Relaxed structures from a DFT study of CH3CCHC(CH2)O adsorbed on Sc/Si-terminated ScSi(010) (axes c < a < b)

They can include metastable forms and reference structures, such as a clean host or a free molecule. Learned potentials proposed many of the starting structures, and made any amorphous part.

A slab (C5H6OSc32Si32), relaxed in rev-vdW-DF2 with the first 32 atoms held:
76
Lattice="10.8048 0 0 -0.896 10.7675 0 0 0 25" pbc="T T F"
Sc 0.619 0.673 6
Sc 6.022 0.673 6
Sc 3.096 3.365 6
Sc 8.499 3.365 6
Sc 0.171 6.057 6
Sc 5.574 6.057 6
Sc 2.648 8.749 6
Sc 8.051 8.749 6
Si 3.321 0.673 6.562
Si 8.723 0.673 6.562
Si 0.395 3.365 6.562
Si 5.798 3.365 6.562
Si 2.873 6.057 6.562
Si 8.275 6.057 6.562
Si -0.053 8.749 6.562
Si 5.35 8.749 6.562
Si 4.559 2.019 8.182
Si 9.961 2.019 8.182
Si 1.634 4.711 8.182
Si 7.036 4.711 8.182
Si 4.111 7.403 8.182
Si 9.514 7.403 8.182
Si 1.186 10.095 8.182
Si 6.588 10.095 8.182
Sc 1.858 2.019 8.744
Sc 7.26 2.019 8.744
Sc 4.335 4.711 8.744
Sc 9.738 4.711 8.744
Sc 1.41 7.403 8.744
Sc 6.812 7.403 8.744
Sc 3.887 10.095 8.744
Sc 9.289 10.095 8.744
Sc 9.968 2.007 10.924
Sc 1.645 4.716 10.944
Sc 7.031 4.713 10.921
Sc 4.115 7.412 10.931
Sc 9.512 7.407 10.947
Sc 1.182 10.108 10.939
Sc 6.591 10.088 10.949
Sc 4.554 2.035 10.963
Si 1.861 2.036 11.533
Si 7.237 1.999 11.458
Si 4.334 4.707 11.516
Si 9.754 4.73 11.471
Si 1.405 7.407 11.489
Si 6.829 7.402 11.511
Si 3.891 10.117 11.504
Si 9.285 10.091 11.527
Si 8.508 3.339 12.903
Si 0.63 0.671 13.145
Si 0.152 6.068 13.139
Si 5.557 6.092 13.074
Si 6.021 0.709 13.165
Si 3.113 3.378 13.198
Si 8.053 8.716 13.192
Si 2.643 8.761 13.16
Sc 3.328 0.677 13.6
Sc 2.859 6.081 13.58
Sc -0.045 8.744 13.593
Sc 5.338 8.768 13.577
Sc 8.72 0.706 13.717
Sc 0.297 3.377 13.775
Sc 5.975 3.47 13.811
Sc 8.197 5.874 13.826
O 10.083 3.239 15.496
C 7.286 4.532 15.562
H 5.061 4.699 15.63
C 8.988 2.577 15.83
C 7.699 3.273 15.991
C 9.056 1.198 16.073
H 10.037 0.746 16.238
C 5.984 4.949 16.235
H 5.902 6.043 16.34
H 8.195 0.708 16.54
H 7.052 2.716 16.696
H 5.833 4.478 17.223

A slab (C5H6OSc32Si32), relaxed in rev-vdW-DF2 with the first 32 atoms held:
76
Lattice="10.8048 0 0 -0.896 10.7675 0 0 0 25" pbc="T T F"
Sc 0.619 0.673 6
Sc 6.022 0.673 6
Sc 3.096 3.365 6
Sc 8.499 3.365 6
Sc 0.171 6.057 6
Sc 5.574 6.057 6
Sc 2.648 8.749 6
Sc 8.051 8.749 6
Si 3.321 0.673 6.562
Si 8.723 0.673 6.562
Si 0.395 3.365 6.562
Si 5.798 3.365 6.562
Si 2.873 6.057 6.562
Si 8.275 6.057 6.562
Si -0.053 8.749 6.562
Si 5.35 8.749 6.562
Si 4.559 2.019 8.182
Si 9.961 2.019 8.182
Si 1.634 4.711 8.182
Si 7.036 4.711 8.182
Si 4.111 7.403 8.182
Si 9.514 7.403 8.182
Si 1.186 10.095 8.182
Si 6.588 10.095 8.182
Sc 1.858 2.019 8.744
Sc 7.26 2.019 8.744
Sc 4.335 4.711 8.744
Sc 9.738 4.711 8.744
Sc 1.41 7.403 8.744
Sc 6.812 7.403 8.744
Sc 3.887 10.095 8.744
Sc 9.289 10.095 8.744
Sc 4.548 2.02 10.947
Sc 9.963 2.015 10.918
Sc 1.64 4.709 10.944
Sc 7.025 4.718 10.926
Sc 4.127 7.399 10.94
Sc 9.516 7.418 10.947
Sc 1.191 10.1 10.934
Sc 6.602 10.086 10.955
Si 1.853 2.032 11.518
Si 7.241 1.994 11.451
Si 4.334 4.707 11.523
Si 9.755 4.734 11.472
Si 1.414 7.401 11.489
Si 6.831 7.404 11.54
Si 3.905 10.099 11.501
Si 9.283 10.1 11.521
Si 8.475 3.365 12.904
Si 0.639 0.656 13.103
Si 0.181 6.05 13.137
Si 5.57 6.063 13.149
Si 6.051 0.675 13.156
Si 3.079 3.364 13.184
Si 2.66 8.745 13.159
Si 8.062 8.773 13.21
Sc 3.338 0.664 13.579
Sc 2.867 6.063 13.589
Sc -0.029 8.742 13.586
Sc 5.351 8.758 13.598
Sc 5.843 3.356 13.71
Sc 8.786 0.852 13.756
Sc 0.27 3.305 13.784
Sc 8.29 5.95 13.785
O 8.217 4.883 15.482
C 9.965 2.378 15.616
C 7.738 3.695 15.816
H 0.826 0.987 16.021
C 8.652 2.546 16.025
C 6.368 3.555 16.066
H 5.779 4.461 16.242
C -0.061 1.418 16.509
H 6.008 2.627 16.517
H 8.245 1.864 16.798
H 10.13 0.578 16.899
H 0.291 1.974 17.398

A slab (C5H6OSc32Si32), relaxed in rev-vdW-DF2 with the first 32 atoms held:
76
Lattice="10.8048 0 0 -0.896 10.7675 0 0 0 25" pbc="T T F"
Sc 0.619 0.673 6
Sc 6.022 0.673 6
Sc 3.096 3.365 6
Sc 8.499 3.365 6
Sc 0.171 6.057 6
Sc 5.574 6.057 6
Sc 2.648 8.749 6
Sc 8.051 8.749 6
Si 3.321 0.673 6.562
Si 8.723 0.673 6.562
Si 0.395 3.365 6.562
Si 5.798 3.365 6.562
Si 2.873 6.057 6.562
Si 8.275 6.057 6.562
Si -0.053 8.749 6.562
Si 5.35 8.749 6.562
Si 4.559 2.019 8.182
Si 9.961 2.019 8.182
Si 1.634 4.711 8.182
Si 7.036 4.711 8.182
Si 4.111 7.403 8.182
Si 9.514 7.403 8.182
Si 1.186 10.095 8.182
Si 6.588 10.095 8.182
Sc 1.858 2.019 8.744
Sc 7.26 2.019 8.744
Sc 4.335 4.711 8.744
Sc 9.738 4.711 8.744
Sc 1.41 7.403 8.744
Sc 6.812 7.403 8.744
Sc 3.887 10.095 8.744
Sc 9.289 10.095 8.744
Sc 4.563 2.006 10.939
Sc 9.959 2.027 10.949
Sc 1.63 4.703 10.932
Sc 7.038 4.708 10.947
Sc 4.101 7.398 10.944
Sc 9.519 7.402 10.921
Sc 6.582 10.108 10.924
Sc 1.191 10.079 10.963
Si 1.855 1.997 11.504
Si 7.265 2.024 11.526
Si 4.34 4.707 11.49
Si 9.721 4.713 11.511
Si 1.411 7.407 11.516
Si 6.796 7.385 11.471
Si 3.884 10.078 11.533
Si 9.314 10.116 11.457
Si 8.043 8.777 12.903
Si 6.011 0.677 13.144
Si 0.189 6.022 13.075
Si 5.593 6.047 13.139
Si 0.621 0.638 13.165
Si 3.102 3.353 13.16
Si 8.497 3.399 13.191
Si 2.632 8.736 13.199
Sc 3.313 0.67 13.6
Sc 0.407 3.347 13.577
Sc 5.791 3.371 13.593
Sc 2.886 6.034 13.58
Sc 8.726 0.642 13.715
Sc 8.352 6.241 13.825
Sc -0.229 8.645 13.81
Sc 5.448 8.739 13.775
O 6.468 8.883 15.495
H 0.679 7.404 15.643
C 9.261 7.584 15.563
C 7.565 9.543 15.829
C 8.851 8.843 15.993
C 8.396 0.155 16.073
H 7.415 0.609 16.233
C -0.248 7.157 16.242
H -0.175 6.062 16.345
H 9.257 0.644 16.538
H 9.498 9.396 16.701
H -0.101 7.623 17.232

A slab (C5H6OSc32Si32), relaxed in rev-vdW-DF2 with the first 32 atoms held:
76
Lattice="10.8048 0 0 -0.896 10.7675 0 0 0 25" pbc="T T F"
Sc 0.619 0.673 6
Sc 6.022 0.673 6
Sc 3.096 3.365 6
Sc 8.499 3.365 6
Sc 0.171 6.057 6
Sc 5.574 6.057 6
Sc 2.648 8.749 6
Sc 8.051 8.749 6
Si 3.321 0.673 6.562
Si 8.723 0.673 6.562
Si 0.395 3.365 6.562
Si 5.798 3.365 6.562
Si 2.873 6.057 6.562
Si 8.275 6.057 6.562
Si -0.053 8.749 6.562
Si 5.35 8.749 6.562
Si 4.559 2.019 8.182
Si 9.961 2.019 8.182
Si 1.634 4.711 8.182
Si 7.036 4.711 8.182
Si 4.111 7.403 8.182
Si 9.514 7.403 8.182
Si 1.186 10.095 8.182
Si 6.588 10.095 8.182
Sc 1.858 2.019 8.744
Sc 7.26 2.019 8.744
Sc 4.335 4.711 8.744
Sc 9.738 4.711 8.744
Sc 1.41 7.403 8.744
Sc 6.812 7.403 8.744
Sc 3.887 10.095 8.744
Sc 9.289 10.095 8.744
Sc 4.557 2.014 10.931
Sc 9.952 2.017 10.945
Sc 1.617 4.726 10.922
Sc 4.112 7.409 10.946
Sc 9.521 7.396 10.936
Sc 6.596 10.086 10.93
Sc 7.032 4.697 10.951
Sc 1.201 10.101 10.955
Si 1.834 2.011 11.473
Si 7.26 2.022 11.505
Si 4.341 4.727 11.467
Si 9.727 4.703 11.526
Si 1.418 7.413 11.522
Si 6.813 7.386 11.499
Si 3.884 10.09 11.507
Si 9.307 10.096 11.498
Si 3.062 3.397 12.943
Si 6.064 0.637 13.078
Si 0.159 6.075 13.135
Si 0.655 0.675 13.158
Si 8.461 3.354 13.19
Si 5.572 6.02 13.159
Si 8.064 8.738 13.159
Si 2.658 8.775 13.198
Sc 8.745 0.655 13.579
Sc 8.263 6.054 13.595
Sc 5.369 8.728 13.575
Sc -0.05 8.762 13.592
Sc 3.422 0.842 13.745
Sc 2.874 5.999 13.702
Sc 5.633 3.251 13.757
Sc 0.426 3.377 13.755
C 4.37 2.245 15.609
O 1.104 3.587 15.643
H 4.958 0.146 15.922
C 2.359 3.918 15.868
C 2.757 5.241 16.021
C 3.272 2.781 16.21
H 1.969 5.991 16.179
C 5.044 1.139 16.415
H 3.752 5.455 16.416
H 6.134 1.307 16.476
H 2.944 2.37 17.187
H 4.644 1.04 17.441

A slab (C5H6OSc32Si32), relaxed in rev-vdW-DF2 with the first 32 atoms held:
76
Lattice="10.8048 0 0 -0.896 10.7675 0 0 0 25" pbc="T T F"
Sc 0.619 0.673 6
Sc 6.022 0.673 6
Sc 3.096 3.365 6
Sc 8.499 3.365 6
Sc 0.171 6.057 6
Sc 5.574 6.057 6
Sc 2.648 8.749 6
Sc 8.051 8.749 6
Si 3.321 0.673 6.562
Si 8.723 0.673 6.562
Si 0.395 3.365 6.562
Si 5.798 3.365 6.562
Si 2.873 6.057 6.562
Si 8.275 6.057 6.562
Si -0.053 8.749 6.562
Si 5.35 8.749 6.562
Si 4.559 2.019 8.182
Si 9.961 2.019 8.182
Si 1.634 4.711 8.182
Si 7.036 4.711 8.182
Si 4.111 7.403 8.182
Si 9.514 7.403 8.182
Si 1.186 10.095 8.182
Si 6.588 10.095 8.182
Sc 1.858 2.019 8.744
Sc 7.26 2.019 8.744
Sc 4.335 4.711 8.744
Sc 9.738 4.711 8.744
Sc 1.41 7.403 8.744
Sc 6.812 7.403 8.744
Sc 3.887 10.095 8.744
Sc 9.289 10.095 8.744
Sc 4.558 2.012 10.946
Sc 9.954 2.026 10.936
Sc 7.054 4.696 10.922
Sc 4.113 7.408 10.931
Sc 9.523 7.404 10.945
Sc 1.178 10.103 10.93
Sc 1.638 4.724 10.951
Sc 6.573 10.088 10.955
Si 1.857 2.036 11.499
Si 7.252 2.008 11.522
Si 4.329 4.694 11.466
Si 9.748 4.718 11.526
Si 1.41 7.4 11.505
Si 6.836 7.411 11.473
Si 3.891 10.099 11.507
Si 9.272 10.093 11.498
Si 5.607 6.025 12.942
Si 8.511 3.347 13.135
Si 2.607 8.785 13.079
Si 6.012 0.646 13.198
Si 0.607 0.684 13.159
Si 3.098 3.402 13.159
Si 0.209 6.068 13.19
Si 8.015 8.746 13.158
Sc 3.301 0.694 13.575
Sc 8.72 0.66 13.592
Sc 0.407 3.367 13.595
Sc -0.075 8.767 13.579
Sc 5.796 3.422 13.702
Sc 5.249 8.579 13.745
Sc 8.245 6.045 13.755
Sc 3.038 6.17 13.758
O 7.566 5.835 15.643
C 4.299 7.176 15.61
C 6.311 5.504 15.868
H 3.712 9.275 15.923
C 5.912 4.181 16.02
H 6.699 3.431 16.178
C 5.399 6.642 16.21
H 4.916 3.968 16.413
C 3.626 8.282 16.416
H 2.536 8.116 16.477
H 5.73 7.056 17.185
H 4.026 8.381 17.442
